Relaxed surfaces of ZnGeGaN3 (Pna21)

Miller indices refer to the conventional cell with roughly a = 16.4 Å, b = 6.4 Å, c = 5.2 Å. A slab's termination, or an adsorbate's site, needn't be the most stable one. Unless it was free, the lattice is the bulk crystal's, which may come from another functional.

A (110) slab (16 Ga, 16 Ge, 48 N and 16 Zn atoms), relaxed in r2SCAN:
96
Lattice="5.1877 0 0 0 17.6054 0 0 0 26.0119" pbc="T T F"
N 0.729 7.786 6.954
Ge 2.436 7.646 7.296
N 0.66 10.924 7.601
N 3.171 6.065 7.709
Zn 5.09 6.209 7.742
Ga 2.476 10.821 7.78
N 3.282 9.136 7.93
Ga 0.025 9.191 8.051
N 0.575 13.953 8.055
Zn 2.483 13.948 8.226
N 0.575 17.009 8.405
Ge 0.033 12.319 8.637
Zn 2.462 17.072 8.636
N 3.346 12.203 8.686
N 0.636 2.606 8.794
Ga 2.406 2.602 9.148
Ge 0.042 15.419 9.066
N 3.355 15.379 9.218
Ga 0.033 0.922 9.408
Ge 2.589 5.736 9.461
N 0.735 5.839 9.51
N 3.274 0.98 9.635
Zn 0.006 3.981 10.005
N 0.543 8.819 9.978
N 3.173 4.105 10.063
Zn 2.574 8.854 10.056
N 0.649 11.974 10.393
N 3.325 7.071 10.549
Ga 2.588 12.051 10.54
Ge 0.004 7.147 10.612
N 0.748 15.165 10.825
Ge 2.601 15.18 10.938
Ga 0.013 10.316 11.112
N 3.245 10.336 11.22
N 0.747 0.735 11.344
Ge 2.6 0.659 11.383
Zn 0.024 13.486 11.626
N 3.169 13.54 11.626
Ga 2.602 3.774 11.929
N 0.661 3.811 12.005
N 3.186 16.601 11.993
Zn 0.041 16.587 12.058
N 0.565 6.839 12.369
Zn 2.605 6.903 12.44
N 3.264 2.028 12.462
Ga 0.027 2.05 12.525
N 0.737 10.147 12.904
Ge 0.006 5.181 13.042
Ge 2.6 10.096 12.969
N 3.331 5.13 13.108
Ga 2.621 13.227 13.487
Zn 0.011 8.374 13.572
N 3.159 8.438 13.643
N 0.67 13.249 13.55
N 3.255 11.466 14.007
N 0.592 16.281 14.018
Zn 2.635 16.295 13.954
Ga 0.008 11.503 14.083
N 0.575 1.737 14.386
Zn 2.618 1.791 14.385
Ge 0.006 14.618 14.629
N 3.34 14.542 14.668
N 0.651 4.94 14.791
Ga 2.607 4.961 14.9
Ge 0.007 0.097 15.074
N 3.342 0.112 15.187
Ge 2.598 8.13 15.4
Ga 5.182 3.226 15.472
N 0.732 8.206 15.463
N 3.243 3.302 15.619
N 0.579 11.172 15.949
Zn 5.168 6.423 15.956
N 3.137 6.458 16.034
Zn 2.6 11.296 16.007
N 0.68 14.297 16.377
N 3.329 9.438 16.502
Ge 5.182 9.541 16.551
Ga 2.626 14.355 16.604
N 0.761 17.504 16.794
Ga 5 12.675 16.864
Ge 2.636 17.463 16.945
N 3.23 12.671 17.218
N 0.752 3.074 17.325
Ge 2.627 2.958 17.375
Zn 5.056 15.811 17.375
N 3.169 15.873 17.606
Zn 5.077 1.329 17.786
N 3.169 1.324 17.957
Ga 2.619 6.085 17.961
N 0.688 6.141 18.082
Ga 5.07 4.456 18.232
Zn 2.497 9.068 18.27
N 0.578 9.212 18.303
N 3.254 4.353 18.411
Ge 5.029 7.631 18.716
N 3.323 7.491 19.058

A (210) slab (24 Ga, 24 Ge, 72 N and 24 Zn atoms), relaxed in r2SCAN with the first 66 atoms held:
144
Lattice="5.1877 0 0 0 20.807 0 0 0 29.3502" pbc="T T F"
N 0.729 11.637 11.232
Ge 2.59 11.555 11.192
N 0.641 8.303 11.498
Ga 5.184 16.382 11.536
Ga 2.59 8.365 11.581
N 3.235 16.444 11.619
N 3.323 13.11 11.885
Ge 5.184 13.192 11.925
Zn 2.59 5.207 12.016
N 0.548 5.142 12.052
N 3.141 10.113 12.232
Zn 5.184 10.063 12.287
Zn 2.596 2.099 12.478
N 0.555 2.109 12.576
Ga 5.183 6.906 12.707
N 3.236 6.988 12.778
Ga 2.59 19.813 12.919
N 0.641 19.878 12.999
Ge 5.184 3.783 13.199
N 3.323 3.802 13.288
N 0.724 16.742 13.29
Ge 2.587 16.688 13.347
N 3.318 0.62 13.693
Ge 5.181 0.688 13.655
N 0.555 13.391 13.701
Zn 2.596 13.483 13.734
N 3.236 18.318 13.965
Ga 2.589 10.32 14.103
Ga 5.183 18.367 14.061
N 0.642 10.37 14.199
Zn 0.002 15.205 14.43
Ge 2.587 7.192 14.509
N 0.724 7.261 14.471
N 3.149 15.297 14.463
Ge 5.181 12 14.817
N 0.729 4.078 14.876
N 3.318 11.946 14.874
Ge 2.59 4.097 14.965
N 3.235 8.809 15.165
Ga 5.184 8.875 15.245
N 0.642 0.893 15.386
Ga 2.589 0.974 15.457
N 3.149 5.772 15.588
Zn 0.002 5.782 15.686
N 0.548 18.575 15.932
Zn 2.59 18.625 15.877
N 3.141 2.739 16.112
Zn 5.184 2.673 16.148
Ge 2.59 15.495 16.239
N 0.729 15.577 16.279
N 0.641 12.243 16.545
Ga 2.59 12.306 16.628
Ga 5.184 20.323 16.583
N 3.235 20.385 16.665
N 3.323 17.051 16.932
Ge 5.184 17.133 16.972
N 0.548 9.082 17.098
Zn 2.59 9.148 17.063
Zn 5.184 14.003 17.334
N 3.141 14.053 17.278
Zn 2.596 6.039 17.525
N 0.555 6.049 17.622
Ga 5.183 10.847 17.753
N 3.236 10.928 17.825
Ga 2.59 2.947 17.965
N 0.641 3.012 18.046
N 0.559 1.207 6.98
Zn 2.448 1.412 7.162
N 0.56 18.975 7.524
N 3.257 3.081 7.709
Zn 2.469 19.031 7.694
Ga 5.053 2.714 7.827
N 0.643 15.962 7.98
Ge 0.018 20.651 8.071
Ga 2.456 15.918 8.179
N 3.331 20.691 8.217
N 0.706 12.803 8.266
N 0.573 9.454 8.63
Ge 2.412 12.784 8.57
N 3.329 17.502 8.646
Ge 0.016 17.585 8.57
N 3.271 14.368 8.839
Zn 2.44 9.552 8.856
Ga 0.013 14.43 8.929
N 0.668 6.444 9.172
Zn 0.012 11.188 9.227
N 0.736 3.347 9.414
Ge 2.598 3.284 9.395
Ga 2.489 6.417 9.354
N 3.185 11.364 9.396
Ge 0.05 8.109 9.682
N 0.724 0.145 9.823
N 3.352 8.036 9.784
Ge 2.582 0.199 9.924
N 3.26 4.874 10.117
Ga 0.013 4.969 10.16
N 0.63 17.767 10.352
N 3.148 1.863 10.544
Ga 2.569 17.878 10.459
Zn 0.008 1.845 10.646
N 0.533 14.639 10.871
Zn 2.56 14.686 10.917
Zn 0.005 19.565 11.085
N 3.147 19.626 11.061
Ge 5.159 7.716 18.226
N 3.307 7.753 18.315
Ge 2.594 20.625 18.412
N 0.719 20.658 18.357
N 3.3 4.56 18.723
Ge 5.151 4.633 18.682
N 0.551 17.313 18.747
Zn 2.597 17.43 18.767
N 3.227 1.442 19.022
Ga 5.159 1.505 19.032
Ga 2.601 14.229 19.181
N 0.664 14.316 19.258
Zn 5.171 19.109 19.453
N 3.13 19.233 19.54
Ge 2.622 11.105 19.61
N 0.746 11.194 19.553
N 0.735 8.005 19.927
Ge 0 15.929 19.921
N 3.328 15.853 19.929
Ga 5.07 12.795 20.005
Ge 2.611 8.015 20.074
N 3.248 12.74 20.188
N 0.648 4.818 20.442
Zn 5.06 9.661 20.484
Ga 2.596 4.943 20.623
N 3.153 9.701 20.634
N 0.571 1.716 20.968
Zn 5.028 6.559 20.972
Zn 2.579 1.828 21.062
N 3.14 6.678 21.161
Ga 4.959 3.427 21.391
Ge 2.62 19.411 21.388
N 0.748 19.499 21.441
Ga 2.468 16.481 21.502
N 0.66 16.202 21.588
Ge 5.052 0.234 21.71
N 3.197 3.528 21.72
N 3.321 0.191 21.979
Zn 5.06 17.848 22.185
N 3.169 17.968 22.337

A (100) slab (8 Ga, 8 Ge, 24 N and 8 Zn atoms), relaxed in r2SCAN:
48
Lattice="5.1877 0 0 0 6.4026 0 0 0 28.5489" pbc="T T F"
N 3.247 2.372 6.965
N 3.25 5.719 7.061
Ga 5.032 2.431 7.278
Ga 5.044 5.666 7.283
N 0.764 0.846 7.742
Ge 2.637 0.863 7.769
Zn 2.594 4.032 7.785
N 0.582 4.053 7.98
N 3.146 0.89 9.645
Zn 5.176 0.808 9.759
N 3.335 3.916 9.805
Ge 5.18 3.996 9.802
Ge 2.614 2.403 10.579
N 0.744 2.487 10.551
Zn 2.618 5.611 10.612
N 0.571 5.523 10.695
N 3.149 2.343 12.372
Zn 0.001 2.357 12.454
Ge 0 5.546 12.486
N 3.327 5.557 12.552
N 0.651 0.654 13.349
Ga 2.6 0.756 13.345
Ga 2.6 3.946 13.35
N 0.652 4.053 13.376
Ga 0.006 0.745 15.199
N 3.246 0.851 15.173
N 3.245 3.856 15.2
Ga 0.007 3.958 15.204
N 0.733 2.355 15.997
Ge 2.594 2.345 16.063
Zn 2.595 5.558 16.095
N 0.555 5.544 16.177
N 3.165 2.322 17.854
Zn 0.024 2.41 17.937
Ge 0.02 5.605 17.969
N 3.338 5.688 17.998
N 0.741 0.715 18.744
Ge 2.586 0.794 18.747
Zn 2.582 4.009 18.79
N 0.552 4.091 18.904
N 3.175 0.851 20.569
Zn 0.001 0.831 20.764
N 3.358 4.048 20.807
Ge 0.043 4.064 20.78
Ga 2.45 2.464 21.266
Ga 2.438 5.633 21.271
N 0.656 2.517 21.488
N 0.653 5.573 21.584

A (310) slab (24 Ga, 24 Ge, 72 N and 24 Zn atoms), relaxed in r2SCAN with the first 60 atoms held:
144
Lattice="5.1877 0 0 0 25.2567 0 0 0 26.8089" pbc="T T F"
Zn 2.59 5.698 11.127
N 0.555 14.053 11.143
N 0.642 22.531 11.133
N 0.548 5.641 11.175
Zn 2.596 14.15 11.157
Ga 2.589 22.625 11.187
Ga 5.183 7.501 11.464
N 3.236 7.595 11.518
Zn 0.002 15.976 11.495
N 3.149 16.073 11.508
Zn 5.184 24.428 11.524
N 3.141 24.485 11.476
Zn 2.596 2.745 12.201
Ga 2.589 11.125 12.15
N 0.642 11.193 12.235
Zn 2.59 19.617 12.229
N 0.555 2.773 12.295
N 0.548 19.578 12.293
Ge 5.181 12.913 12.515
Ge 5.184 4.539 12.571
N 3.318 12.871 12.581
Ga 5.184 21.421 12.581
N 3.323 4.575 12.654
N 3.235 21.498 12.65
N 0.724 8.2 13.122
Ge 2.587 8.141 13.173
Ge 2.59 16.622 13.209
N 0.729 16.71 13.232
N 0.641 25.139 13.316
Ga 2.59 25.059 13.251
N 3.235 9.856 13.493
Ge 5.181 1.597 13.636
Ga 5.184 9.936 13.558
N 3.323 18.285 13.577
Ge 5.184 18.373 13.6
N 3.318 1.538 13.687
N 0.729 5.163 14.155
Ge 2.59 5.199 14.238
N 0.641 13.497 14.159
Ga 2.59 13.574 14.227
N 0.724 22.124 14.227
Ge 2.587 22.082 14.294
N 3.149 6.965 14.514
N 3.141 15.417 14.516
Zn 0.002 6.994 14.608
Zn 5.184 15.379 14.58
N 3.236 23.802 14.574
Ga 5.183 23.87 14.659
N 0.642 2.143 15.291
Ga 2.589 2.238 15.344
N 0.548 10.51 15.333
Zn 2.59 10.567 15.285
N 0.555 18.922 15.3
Zn 2.596 19.019 15.314
N 3.141 4.098 15.634
Ga 5.183 12.37 15.622
Zn 5.184 4.04 15.681
N 3.236 12.464 15.676
Zn 0.002 20.845 15.652
N 3.149 20.942 15.666
N 0.563 0.755 6.989
Zn 2.453 0.983 7.135
N 3.253 2.745 7.321
Ga 5.047 2.389 7.514
N 0.678 6.317 8.064
N 0.597 14.726 8.127
N 0.572 23.146 8.119
Zn 2.487 14.89 8.238
Ga 2.509 6.332 8.268
Zn 2.482 23.23 8.271
Ge 0.023 24.889 8.337
N 3.36 7.978 8.446
Ge 5.165 7.963 8.412
N 3.273 16.61 8.498
N 3.335 24.969 8.467
Ga 5.08 16.362 8.639
N 0.736 3.342 8.938
Ge 2.599 3.255 8.941
N 0.754 11.832 9.083
N 0.663 20.273 9.178
N 3.254 4.972 9.327
Ge 2.496 11.843 9.304
N 3.369 13.406 9.292
Ga 0.003 5.043 9.375
Ge 0.056 13.519 9.356
Ga 2.486 20.258 9.373
Ge 0.036 21.988 9.427
N 3.347 21.919 9.487
N 0.723 0.287 9.988
N 0.662 8.654 10.011
Ge 2.584 0.343 10.089
Ga 2.602 8.707 10.053
Ge 2.609 17.205 10.085
N 0.749 17.282 10.051
N 3.147 2.112 10.348
N 3.184 10.539 10.347
Zn 0.02 10.513 10.4
N 3.269 18.915 10.402
Zn 0.005 2.098 10.475
Ga 0.019 19.026 10.477
N 0.551 7.622 16.445
Zn 2.597 7.619 16.359
Ga 2.602 15.99 16.353
N 0.666 16.075 16.389
N 0.556 24.421 16.423
Zn 2.602 24.479 16.41
Ga 5.181 0.981 16.729
Ge 5.173 9.379 16.723
N 3.335 17.711 16.749
Ge 0.008 17.807 16.732
N 3.232 1.119 16.785
N 3.313 9.453 16.799
N 0.746 13.076 17.309
Ge 2.622 13.011 17.39
Ga 5.076 14.749 17.436
Ge 2.617 21.491 17.434
N 0.753 21.57 17.405
Ga 2.599 4.65 17.455
N 0.659 4.753 17.47
N 3.253 14.715 17.624
Ge 0.036 23.238 17.829
N 3.349 23.151 17.776
N 3.325 6.392 17.851
Ge 0 6.45 17.86
Ga 2.474 18.66 18.178
N 0.737 10.026 18.329
N 0.668 18.377 18.313
N 0.747 1.71 18.424
Ge 2.634 1.678 18.527
Ga 5.08 3.369 18.52
Ge 2.612 10.096 18.464
Zn 5.07 11.761 18.534
Zn 5.104 20.164 18.529
N 3.258 3.407 18.71
N 3.161 11.842 18.678
N 3.204 20.271 18.654
Ga 2.457 7.329 19.284
Zn 2.501 24.102 19.342
N 0.628 23.81 19.436
N 0.661 6.998 19.466
Zn 5.059 0.275 19.651
Zn 5.042 8.74 19.671
N 3.197 0.561 19.817
N 3.153 8.976 19.801

A (010) slab (16 Ga, 16 Ge, 48 N and 16 Zn atoms), relaxed in r2SCAN:
96
Lattice="5.1877 0 0 0 16.3999 0 0 0 28.3383" pbc="T T F"
N 3.332 14.014 6.984
N 0.579 15.906 7.026
Zn 2.488 15.756 7.132
Ge 5.036 14.294 7.257
N 0.693 13.114 8.374
Ge 0.017 0.543 8.508
N 0.568 2.247 8.473
Ga 2.622 13.113 8.511
N 3.332 0.412 8.596
Zn 2.459 2.209 8.712
N 3.258 11.331 8.739
Ga 5.074 11.503 8.861
Ga 0.026 3.297 9.976
N 0.639 5.076 10.035
N 0.732 15.999 10.014
Ge 2.595 15.966 10.117
N 3.265 3.254 10.191
Ge 2.625 10.427 10.212
N 0.75 10.533 10.212
N 3.144 14.178 10.157
Zn 5.177 14.181 10.244
N 3.169 8.683 10.296
Ga 2.411 4.963 10.365
Zn 5.087 8.739 10.43
N 3.171 0.518 11.622
Zn 0.03 0.495 11.697
Ge 2.594 2.304 11.691
N 0.738 2.377 11.688
Zn 0.009 5.917 11.672
N 3.24 11.379 11.724
N 3.175 6.013 11.766
Ge 2.611 7.782 11.802
Ga 2.61 13.203 11.764
N 0.753 7.814 11.921
Ga 5.184 11.367 11.884
N 0.653 13.204 11.87
N 3.258 3.172 13.202
Ga 0.024 3.181 13.274
N 3.339 8.563 13.339
Zn 2.615 15.93 13.316
Ga 2.605 5.014 13.366
Ge 0.009 8.604 13.434
Zn 2.611 10.455 13.438
N 3.335 14.013 13.364
Ge 0.011 14.09 13.4
N 0.574 15.871 13.39
N 0.663 4.999 13.46
N 0.565 10.385 13.459
Ge 0.009 0.404 14.904
N 0.565 2.185 14.879
Zn 2.611 2.255 14.9
Ge 0.011 5.89 14.939
N 0.574 7.671 14.948
N 0.663 13.199 14.879
N 3.339 0.363 14.999
N 3.335 5.813 14.975
Zn 2.615 7.73 15.022
Ga 2.605 13.214 14.972
Ga 0.024 11.381 15.064
N 3.258 11.372 15.136
N 0.753 16.014 16.417
Ga 5.184 3.167 16.454
N 0.653 5.004 16.469
Ge 2.611 15.982 16.536
N 3.24 3.179 16.614
Ga 2.61 5.003 16.574
Zn 0.03 8.695 16.641
Ge 2.594 10.504 16.647
N 3.175 14.213 16.573
N 3.171 8.718 16.716
N 0.738 10.577 16.651
Zn 0.009 14.117 16.666
Zn 5.087 0.539 17.908
N 3.169 0.483 18.042
Ga 2.411 13.163 17.973
Ge 2.625 2.227 18.127
N 0.75 2.333 18.126
Zn 5.177 5.981 18.094
N 3.265 11.454 18.147
N 3.144 5.978 18.182
Ge 2.595 7.766 18.222
N 0.732 7.799 18.324
N 0.639 13.276 18.303
Ga 0.026 11.496 18.362
Ga 5.074 3.303 19.477
N 3.258 3.132 19.599
Zn 2.459 10.409 19.626
N 3.332 8.612 19.742
Ga 2.622 4.913 19.828
Ge 0.017 8.743 19.83
N 0.568 10.447 19.865
N 0.693 4.914 19.964
Ge 5.036 6.094 21.081
Zn 2.488 7.556 21.207
N 0.579 7.706 21.312
N 3.332 5.814 21.355

A (320) slab (32 Ga, 32 Ge, 96 N and 32 Zn atoms), relaxed in r2SCAN with the first 93 atoms held:
192
Lattice="5.1877 0 0 0 38.0101 0 0 0 26.0878" pbc="T T F"
Ge 5.181 7.89 10.648
N 3.236 14.266 10.641
Ga 5.183 23.745 10.642
Zn 5.184 26.929 10.645
Zn 0.002 1.612 10.683
Ga 5.184 4.736 10.657
N 3.318 7.829 10.697
Zn 0.002 11.119 10.689
N 3.149 11.205 10.734
Ga 5.183 14.302 10.744
Ge 5.184 20.585 10.715
N 3.236 23.817 10.724
N 3.323 30.003 10.652
Ge 5.184 30.079 10.702
Ga 5.184 33.292 10.74
N 3.141 36.55 10.702
Zn 5.184 36.48 10.728
N 3.318 17.383 10.785
Ge 5.181 17.456 10.756
N 3.323 20.591 10.806
N 3.235 33.343 10.83
N 0.641 7.903 12.393
N 0.729 20.654 12.417
N 0.724 23.862 12.438
Zn 2.596 1.623 12.54
N 0.548 4.696 12.521
Zn 2.59 4.766 12.495
Ga 2.59 7.953 12.483
Ge 2.59 11.166 12.521
N 0.642 17.429 12.499
Ge 2.59 20.661 12.507
Ge 2.587 23.789 12.467
Ga 2.589 26.944 12.479
N 0.555 30.04 12.489
Zn 2.596 30.127 12.534
N 0.724 33.417 12.526
N 0.555 1.62 12.638
N 0.729 11.242 12.571
N 0.548 14.259 12.626
Zn 2.59 14.317 12.578
Ga 2.589 17.5 12.581
N 0.642 26.98 12.581
Ge 2.587 33.355 12.575
Ga 2.59 36.51 12.566
N 0.641 36.563 12.654
N 3.149 22.238 13.348
N 3.235 25.305 13.331
Ga 5.183 6.358 13.405
Zn 5.184 9.542 13.408
N 3.141 9.599 13.36
N 3.323 12.616 13.414
Zn 0.002 22.235 13.445
Ga 5.184 25.359 13.419
Ge 5.181 28.513 13.41
N 3.236 34.889 13.404
Ge 5.181 0.069 13.519
Ge 5.184 3.197 13.478
N 3.236 6.429 13.487
Ge 5.184 12.692 13.464
Ga 5.184 15.905 13.503
Zn 5.184 19.093 13.49
N 3.141 19.163 13.464
N 3.318 28.452 13.46
Zn 0.002 31.741 13.452
N 3.149 31.828 13.497
Ga 5.183 34.925 13.506
N 3.318 38.006 13.548
N 3.323 3.204 13.569
N 3.235 15.956 13.593
N 0.729 3.267 15.179
Ge 2.587 6.402 15.229
N 0.724 6.475 15.2
Ga 2.589 9.556 15.242
N 0.641 28.525 15.155
Ga 2.59 28.576 15.245
N 0.642 0.042 15.261
Ga 2.589 0.113 15.343
Ge 2.59 3.274 15.27
N 0.642 9.593 15.344
N 0.555 12.653 15.251
Zn 2.596 12.74 15.296
N 0.724 16.029 15.288
Ge 2.587 15.968 15.338
Ga 2.59 19.122 15.329
Zn 2.596 22.246 15.303
N 0.548 25.319 15.284
Zn 2.59 25.388 15.257
Ge 2.59 31.789 15.283
N 0.729 31.865 15.334
Zn 2.59 34.939 15.34
N 0.641 19.176 15.417
N 0.555 22.243 15.4
N 0.548 34.882 15.388
N 0.552 1.453 6.977
N 0.716 30.147 6.994
N 0.644 33.334 7.14
N 0.557 36.38 7.103
Zn 2.442 1.63 7.181
Ge 2.423 30.062 7.348
Ga 2.459 33.263 7.332
Zn 2.465 36.416 7.279
N 3.269 31.629 7.756
N 3.246 3.218 7.935
Ga 0.012 31.7 7.871
Ge 0.013 37.967 7.879
Ga 5.041 2.839 8.01
N 3.161 28.564 7.995
Zn 5.079 28.702 8.004
N 3.327 34.766 8.014
Ge 0.013 34.865 7.951
N 3.326 37.985 8.022
Ge 2.588 3.189 9.636
N 0.716 0.016 9.654
N 0.726 3.255 9.667
N 0.588 25.312 9.712
N 0.63 34.805 9.738
Ge 2.577 0.062 9.759
N 0.506 9.423 9.844
N 0.678 12.795 9.828
N 0.515 22.08 9.825
Ge 2.583 28.513 9.775
N 0.73 28.633 9.807
N 0.533 31.643 9.833
N 0.632 6.342 9.876
N 0.614 15.928 9.945
N 0.528 18.986 9.92
Zn 2.566 31.693 9.897
Ga 2.567 34.911 9.865
Ga 2.453 6.29 10.037
Zn 2.382 9.464 9.971
Zn 2.434 19.035 10.042
Zn 2.404 22.175 9.964
Ga 2.371 25.346 9.965
Ge 2.388 12.727 10.1
Ga 2.429 15.881 10.109
N 3.144 1.632 10.579
N 3.245 4.667 10.563
N 3.159 26.989 10.608
Zn 5.032 4.834 15.941
Ga 5.042 7.989 15.874
Zn 4.999 1.69 16.021
N 3.219 7.937 16.037
Ga 4.958 36.529 16.025
N 3.125 4.871 16.064
Ga 5.158 26.96 16.119
Zn 5.159 30.176 16.09
N 3.11 1.776 16.158
N 3.325 11.045 16.221
Ge 5.187 11.108 16.219
Zn 5.172 14.339 16.178
N 3.227 17.489 16.165
Ga 5.157 17.56 16.193
Ge 5.157 23.81 16.217
N 3.222 27.063 16.243
N 3.126 30.224 16.151
N 3.32 33.233 16.181
Ge 5.173 33.354 16.215
N 3.129 14.442 16.274
N 3.301 20.621 16.292
Ge 5.152 20.699 16.259
N 3.306 23.844 16.313
N 3.175 36.556 16.276
N 0.656 11.158 17.91
Ga 2.462 11.446 17.867
N 0.73 23.881 17.943
N 0.647 20.652 18.032
Ge 2.605 26.992 18.03
N 0.73 27.096 17.968
Zn 2.482 33.16 17.983
N 0.564 33.298 17.994
Ge 2.619 14.37 18.131
N 0.57 17.508 18.139
Ge 2.605 23.867 18.089
Ga 2.603 30.162 18.114
N 0.746 14.451 18.196
Zn 2.578 17.605 18.243
Ga 2.594 20.75 18.225
N 0.672 30.232 18.228
Ge 5.014 31.799 18.64
Zn 5.058 12.713 18.714
Ge 5.051 15.94 18.677
Zn 5.05 25.449 18.701
Ga 5.049 28.599 18.652
Ga 4.958 19.147 18.786
Zn 5.025 22.306 18.787
N 3.234 28.525 18.842
N 3.167 12.816 18.883
N 3.319 15.862 18.933
N 3.143 25.47 18.861
N 3.137 22.4 18.989
N 3.306 31.714 18.992
N 3.196 19.202 19.123
